Relaxed structures: amorphous Al37B37Si26 oxide

A learned potential made each cell by melting and quenching, and DFT then relaxed it at 0 K.

A cell of the glass, with its volume free (Al14B14O62Si10), relaxed in r2SCAN+rVV10:
100
Lattice="10.7455 0 0 0 10.7455 0 0 0 10.7455" pbc="T T T"
O 1.288 7.177 0.254
O 10.484 4.48 0.503
Al 8.631 5.091 0.602
Al 4.019 7.292 0.576
O 5.744 7.95 0.7
O 1.105 9.79 0.676
O 7.091 5.978 0.834
O 7.961 3.497 0.93
B 6.941 7.286 0.94
Al 5.285 9.654 1.019
O 3.111 0.936 1.076
O 9.582 6.584 1.095
O 3.657 8.987 1.067
Al 0.527 5.941 1.19
Al 2.039 2.364 1.491
O 7.887 8.163 1.468
O 2.853 3.856 1.648
O 6.172 2.132 1.674
O 3.694 6.06 1.657
Al 2.431 10.062 1.743
B 7.01 3.223 1.796
B 9.103 7.653 1.804
B 3.411 4.901 2.301
O 5.624 10.514 2.539
O 1.013 1.913 2.793
O 0.825 5.648 2.869
O 9.837 8.078 2.857
Si 5.63 1.372 2.98
O 6.878 3.903 3.038
O 9.401 4.7 3.148
O 2.436 9.489 3.421
O 3.75 4.812 3.64
B 10.565 5.337 3.673
O 4.432 1.985 3.799
O 7.944 9.58 3.854
Si 8.188 4.027 3.955
B 1.087 1.963 4.138
Si 9.23 8.729 4.23
O 6.738 1.052 4.253
O 3.245 7.035 4.321
Al 6.327 9.875 4.287
B 4.018 5.895 4.44
O 8.564 2.576 4.532
Si 3.312 8.628 4.51
O 4.849 9.077 4.602
O 1.605 0.954 4.88
B 7.904 1.468 4.926
O 0.681 3.074 4.896
O 10.424 5.747 4.982
O 10.403 9.476 4.98
O 8.572 7.542 5.167
O 7.831 4.994 5.284
O 5.03 5.812 5.336
Al 1.133 10.168 5.449
Al 4.347 2.339 5.52
Si 9.067 6.139 5.734
O 2.492 9.052 5.912
O 8.391 0.789 5.988
O 3.059 3.291 6.056
Al 6.118 4.885 6.228
O 6.627 9.957 6.195
O 4.449 0.779 6.295
Si 1.495 3.242 6.312
O 5.718 3.15 6.488
B 7.952 10.403 6.635
O 1.004 4.65 6.922
Si 5.298 10.446 7.077
O 9.128 6.086 7.324
O 1.163 10.539 7.254
O 1.242 2.172 7.558
O 8.609 9.764 7.558
O 6.589 5.542 7.73
Al 2.662 9.572 7.732
O 4.412 9.35 7.792
B 1.625 0.935 7.895
O 2.056 6.439 8.005
B 1.446 5.221 8.064
Al 5.861 2.536 8.226
O 6.136 0.589 8.268
Si 7.906 6.085 8.436
O 7.495 2.889 8.628
O 2.628 0.515 8.794
B 2.644 7.173 8.986
B 8.559 3.49 9.118
O 2.031 8.527 9.068
Al 8.57 9.038 9.139
O 7.8 7.475 9.171
O 4.555 2.503 9.325
O 9.798 2.951 9.258
O 1.26 4.626 9.269
O 8.465 4.91 9.499
B 6.3 10.729 9.563
O 3.737 6.915 9.663
O 10.165 8.776 9.724
O 7.37 10.077 9.971
Al 3.682 1.232 10.09
Si 0.362 3.527 10.054
O 5.169 0.046 10.378
Si 0.859 8.622 10.366
O 1.294 2.38 10.642

A cell of the glass, with its volume free (Al14B14O62Si10), relaxed in r2SCAN+rVV10:
100
Lattice="10.6562 0 0 0 10.6562 0 0 0 10.6562" pbc="T T T"
O 9.419 1.802 0.055
B 2.654 2.445 0.149
B 8.366 2.649 0.344
O 2.505 9.564 0.438
O 6.598 5.638 0.485
O 3.503 1.569 0.687
O 5.176 7.774 0.736
O 5.533 10.283 0.684
Si 6.323 8.926 0.824
O 9.042 6.805 1.009
Al 1.218 8.61 0.988
Al 3.821 10.558 0.977
Al 9.046 8.559 1.057
O 1.788 3.155 1.166
Al 1.255 4.955 1.227
O 8.063 2.881 1.627
O 1.587 6.998 1.606
O 10.265 4.882 1.692
B 9.304 5.773 1.94
O 10.405 9.093 2.119
O 7.406 8.859 2.162
O 1.405 1.171 2.384
B 1.513 2.543 2.412
B 7.177 2.858 2.644
B 2.346 6.613 2.716
O 2.345 5.211 2.753
O 3.544 10.156 2.785
O 6.463 1.72 2.942
O 8.5 5.784 3.028
B 10.558 9.791 3.325
Si 2.253 0.292 3.448
B 6.85 8.503 3.438
O 1.359 3.234 3.546
O 7.138 3.908 3.516
O 5.544 8.304 3.475
O 2.965 7.397 3.559
B 8.266 4.673 3.813
O 1.219 9.718 3.816
Al 3.957 8.744 3.876
O 9.582 10.472 3.886
B 1.974 4.446 4.079
O 7.686 8.353 4.482
O 2.819 1.144 4.614
Si 6.235 1.526 4.555
O 9.054 4.32 4.825
O 1.097 5.32 4.784
O 5.838 0.003 4.916
O 3.113 4.085 4.951
O 7.78 1.713 5.214
O 5.17 2.51 5.173
Al 9.06 0.445 5.405
O 3.49 9.314 5.539
Al 3.436 2.379 5.618
O 10.089 1.81 6.027
Al 8.72 3.097 5.964
Si 7.558 8.62 6.078
Si 1.05 5.969 6.248
O 1.525 7.501 6.229
O 0.865 10.65 6.244
B 0.743 1.347 6.332
Al 1.857 9.194 6.303
Al 4.881 10.158 6.29
O 8.427 9.894 6.433
Al 3.687 4.831 6.492
O 1.734 2.241 6.684
O 4.639 6.187 6.688
O 6.015 8.786 6.708
O 7.984 7.243 6.806
O 10.236 5.855 6.874
O 4.306 0.93 7.146
O 3.989 3.245 7.258
O 7.781 3.689 7.29
O 2.004 4.975 7.268
B 4.749 2.133 7.664
Si 9.283 6.849 7.697
Al 5.262 7.431 7.65
O 10.033 8.293 7.938
Al 1.599 3.331 8.166
O 3.997 8.543 8.231
O 1.757 9.237 8.272
O 8.368 1.429 8.353
O 5.828 2.248 8.453
Si 7.368 2.725 8.495
O 10.623 2.858 8.575
B 2.781 8.359 8.736
O 10.541 0.183 8.925
Si 0.176 9.273 8.904
O 8.884 6.149 9.048
Si 9.8 1.603 9.127
O 6.083 6.879 9.099
O 2.529 2.754 9.518
O 2.293 7.316 9.455
B 2.619 6.072 9.948
O 7.65 3.27 10.002
O 1.612 5.237 10.207
O 3.921 5.715 10.257
Al 7.811 6.577 10.271
O 10.553 8.723 10.429
Si 5.349 6.406 10.506
O 7.644 8.541 10.508

A cell of the glass, with its volume free (Al14B14O62Si10), relaxed in r2SCAN+rVV10:
100
Lattice="11.102 0 0 0 11.102 0 0 0 11.102" pbc="T T T"
O 1.247 0.464 0.129
O 5.031 4.617 0.111
B 0.167 10.812 0.147
O 3.722 10.096 0.338
O 6.837 6.156 0.427
O 3.879 1.848 0.486
O 2.028 5.649 0.489
B 8.837 0.275 0.584
B 7.71 2.556 0.756
Si 8.18 6.989 0.786
O 10.192 11.044 1.13
O 8.275 1.315 1.194
Al 6.198 4.781 1.421
O 7.844 8.409 1.454
O 7.149 3.365 1.672
B 1.895 5.209 1.741
B 3.862 10.242 1.785
O 8.822 6.136 2.209
O 2.844 10.982 2.337
O 2.976 4.562 2.355
O 0.738 5.38 2.434
O 4.887 9.683 2.396
Al 10.297 4.952 2.916
O 5.494 5.323 2.902
Al 10.52 10.8 2.913
O 9.829 3.345 2.995
Al 8.215 8.794 3.047
O 0.54 1.238 3.085
O 9.912 9.102 3.276
Si 3.999 5.188 3.445
Si 1.858 0.353 3.531
B 8.678 6.376 3.645
O 7.444 10.262 3.669
O 0.893 10.154 3.841
O 3.371 6.651 3.855
Al 5.645 9.888 3.948
O 9.327 0.584 3.952
Al 10.355 2.151 4.04
O 7.755 7.35 4.084
O 9.631 5.819 4.346
O 1.299 7.593 4.475
Al 0.078 8.714 4.531
B 8.212 11.09 4.539
O 5.076 0.155 4.739
B 2.322 6.788 4.741
O 2.595 0.973 4.782
O 3.915 4.259 4.8
O 5.832 8.439 4.853
B 6.658 7.463 5.186
O 1.428 3.609 5.499
Si 3.905 0.607 5.697
O 10.574 2.357 5.73
O 7.874 0.04 5.821
Si 2.746 4.478 5.888
O 2.321 6.043 5.917
O 10.325 8.944 5.993
B 0.35 3.216 6.291
O 6.649 6.673 6.252
O 3.413 10.455 6.642
O 4.268 1.795 6.661
B 10.136 9.342 7.237
Si 8.206 0.114 7.43
O 3.208 4.044 7.396
O 0.248 3.664 7.577
B 6.99 6.763 7.644
O 9.713 10.589 7.596
O 8.187 7.335 7.885
O 7.888 1.564 7.987
Al 3.836 2.432 8.183
Si 3.029 10.412 8.188
B 0.291 4.824 8.321
O 10.507 8.439 8.34
O 1.467 9.997 8.31
O 7.322 10.123 8.287
O 10.319 5.562 8.551
O 6.19 6.293 8.622
B 2.811 4.563 8.741
O 1.519 5.228 8.857
O 3.183 0.745 9.001
Al 9.463 6.968 8.956
O 3.953 9.355 8.979
O 5.286 2.869 9.111
O 3.695 5.595 9.222
Al 6.846 2.076 9.298
Si 0.658 8.993 9.281
O 2.88 3.321 9.512
O 1.563 7.866 9.857
Si 6.99 10.386 9.864
O 6.153 0.616 10.014
Al 5.288 6.01 10.072
Al 2.454 6.452 10.177
Si 4.53 8.955 10.432
O 7.766 2.847 10.537
O 6.13 9.141 10.463
O 10.997 9.759 10.473
Al 4.281 3.187 10.627
O 9.204 7.056 10.679
O 4.214 7.409 10.747
O 8.405 10.566 10.706
Al 2.93 0.679 10.836

A cell of the glass, with its volume free (Al14B14O62Si10), relaxed in r2SCAN+rVV10:
100
Lattice="10.769 0 0 0 10.769 0 0 0 10.769" pbc="T T T"
Si 4.559 6.181 0.184
Si 4.155 1.04 0.535
B 9.217 7.666 0.629
O 5.712 1.461 0.672
O 9.215 9.043 0.678
O 7.813 0.463 0.916
B 7.643 3.676 0.935
O 10.029 4.204 1.003
O 3.881 10.322 0.992
B 6.944 1.466 1.139
Al 2.411 9.47 1.325
O 7.441 4.953 1.406
O 3.421 2.162 1.537
O 5.146 6.269 1.734
Si 8.706 10.171 1.706
O 9.556 6.972 1.78
O 7.337 2.628 1.929
O 1.418 0.001 1.968
Al 10.569 5.461 2.02
O 1.518 5.44 2.164
Si 6.427 5.629 2.444
O 9.852 0.222 2.483
B 3.88 2.755 2.646
O 2.643 8.389 2.66
B 0.404 0.03 2.764
O 7.8 9.363 2.843
O 6.016 0.077 3.242
O 3.481 3.914 3.202
O 4.972 2.079 3.345
O 7.305 6.707 3.387
Si 2.354 5.065 3.463
Al 9.141 7.265 3.517
O 6.017 4.513 3.555
B 4.85 0.688 3.658
O 10.291 8.548 3.704
B 6.768 9.787 3.664
Al 6.72 2.863 3.838
O 10.058 5.726 3.803
B 2.656 7.776 3.827
O 3.006 6.459 4.029
O 3.767 0.193 4.226
O 0.661 10.534 4.194
O 8.314 2.749 4.552
O 1.361 4.425 4.592
B 10.59 9.44 4.605
B 7.218 6.766 4.859
O 6.602 9.216 4.881
O 2.287 8.542 5.003
Al 2.372 10.334 5.002
Si 0.132 5.29 5.2
O 8.434 7.319 5.243
Al 5.355 4.706 5.314
O 5.979 3.091 5.548
O 6.291 6.174 5.55
Si 9.158 2.877 5.92
O 10.165 9.465 5.925
O 6.703 0.534 5.989
O 9.904 4.323 6.038
O 3.811 4.81 6.038
O 0.669 6.578 5.995
O 10.165 1.663 6.114
B 6.943 9.982 6.053
Al 1.883 7.703 6.63
O 1.796 10.739 6.562
Al 0.096 0.239 6.714
Al 8.929 8.292 6.68
Al 6.51 2.028 6.837
O 3.532 7.285 6.92
O 7.601 9.328 7.026
O 8.112 2.824 7.296
Si 3.807 5.778 7.321
O 9.574 7.289 7.891
O 5.261 5.511 7.984
O 5.623 1.784 8.262
O 1.508 8.323 8.29
O 7.491 5.812 8.398
O 10.434 10.628 8.385
O 3.763 3.212 8.482
O 2.673 5.497 8.511
B 4.439 2.071 8.816
B 6.211 5.945 8.837
Si 8.961 6.253 8.93
Al 8.695 3.187 9.005
O 9.642 4.732 9.035
Al 1.101 9.794 9.246
B 10.749 1.01 9.299
O 9.952 2.07 9.341
Si 2.942 4.173 9.493
O 3.838 1.268 9.758
O 1.122 0.674 9.916
Al 1.86 7.301 9.859
O 1.568 3.589 9.986
O 5.922 6.412 10.08
Al 0.179 4.535 10.326
O 8.757 7.003 10.338
O 7.675 3.286 10.422
O 0.625 6.219 10.354
O 3.447 7.254 10.615
O 3.974 4.675 10.679
O 1.477 8.88 10.706

A cell of the glass, with its volume free (Al14B14O60Si9), relaxed in r2SCAN+rVV10:
97
Lattice="10.7495 0 0 0 10.7495 0 0 0 10.7495" pbc="T T T"
O 1.064 2.222 0.143
Al 7.853 3.102 0.076
B 1.414 5.458 0.172
O 1.739 6.794 0.188
O 7.878 1.391 0.285
O 5.097 6.595 0.284
O 7.656 7.09 0.347
O 6.015 9.126 0.524
O 10.127 0.709 0.718
B 8.748 0.495 0.76
O 1.139 4.796 1.274
Al 2.804 8.652 1.289
O 8.375 10.09 1.37
B 4.496 6.386 1.517
Al 5.612 3.742 1.635
Al 0.64 3.212 1.708
B 8.058 7.228 1.67
O 3.38 10.227 1.653
O 1.097 8.76 1.785
Si 6.922 9.502 1.826
O 7.383 3.536 1.947
O 3.694 7.352 2.007
O 4.639 2.229 2.063
O 4.766 5.166 2.118
O 9.131 6.609 2.193
Al 4.56 0.373 2.444
O 7.314 8.074 2.512
O 9.913 2.989 2.558
B 0.226 8.951 2.649
O 2 2.757 2.71
O 6.121 10.531 2.744
Si 3.465 2.612 3.194
Si 8.487 3.333 3.155
O 10.133 9.217 3.54
Al 9.512 6.291 3.851
O 3.683 1.107 4.009
O 8.556 4.71 4.051
O 7.845 2.265 4.165
O 4.307 3.588 4.15
O 0.379 6.468 4.299
O 3.166 5.947 4.623
Si 4.397 5.012 4.9
O 5.857 5.603 4.947
Al 10.342 9.853 5.19
O 9.116 0.272 5.296
B 3.343 1.413 5.336
O 8.519 6.757 5.314
O 6.367 0.642 5.429
Si 7.902 1.262 5.433
Al 7.488 5.306 5.397
Al 1.676 6.403 5.362
O 1.333 10.1 5.407
O 2.408 2.344 5.543
O 2.41 8.011 6.086
O 10.241 8.54 6.288
B 5.549 0.388 6.448
O 4.149 0.933 6.39
O 4.765 8.565 6.441
B 1.836 9.322 6.372
O 4.046 4.433 6.537
B 3.745 7.757 6.614
Al 2.343 3.638 6.714
O 1.409 5.145 6.684
Si 9.023 7.585 6.716
O 7.454 4.33 6.791
O 8.037 2.024 6.857
O 7.728 8.454 7.054
B 7.83 3.229 7.444
O 3.829 6.63 7.378
B 4.308 5.401 7.575
Al 6.146 8.827 7.576
O 2.043 9.751 7.648
O 5.776 10.589 7.636
O 9.579 6.45 7.695
Al 0.338 5.636 8.137
Al 3.99 1.407 8.185
O 2.538 2.641 8.163
O 10.333 3.993 8.283
O 5.3 2.456 8.521
O 1.181 7.19 8.633
O 4.873 5.036 8.72
O 8.105 3.294 8.84
O 5.983 7.895 8.993
B 9.41 3.762 9.212
Si 2.175 10.152 9.191
O 3.44 0.333 9.384
Si 4.992 3.644 9.544
O 0.824 0.139 9.695
O 1.45 4.842 9.659
Al 2.095 3.203 9.793
B 1.717 7.523 9.777
O 2.379 8.77 10.106
O 3.682 3.421 10.457
Si 6.2 7.67 10.537
O 9.451 3.826 10.581
B 0.409 0.994 10.669
O 6.165 3.729 10.673
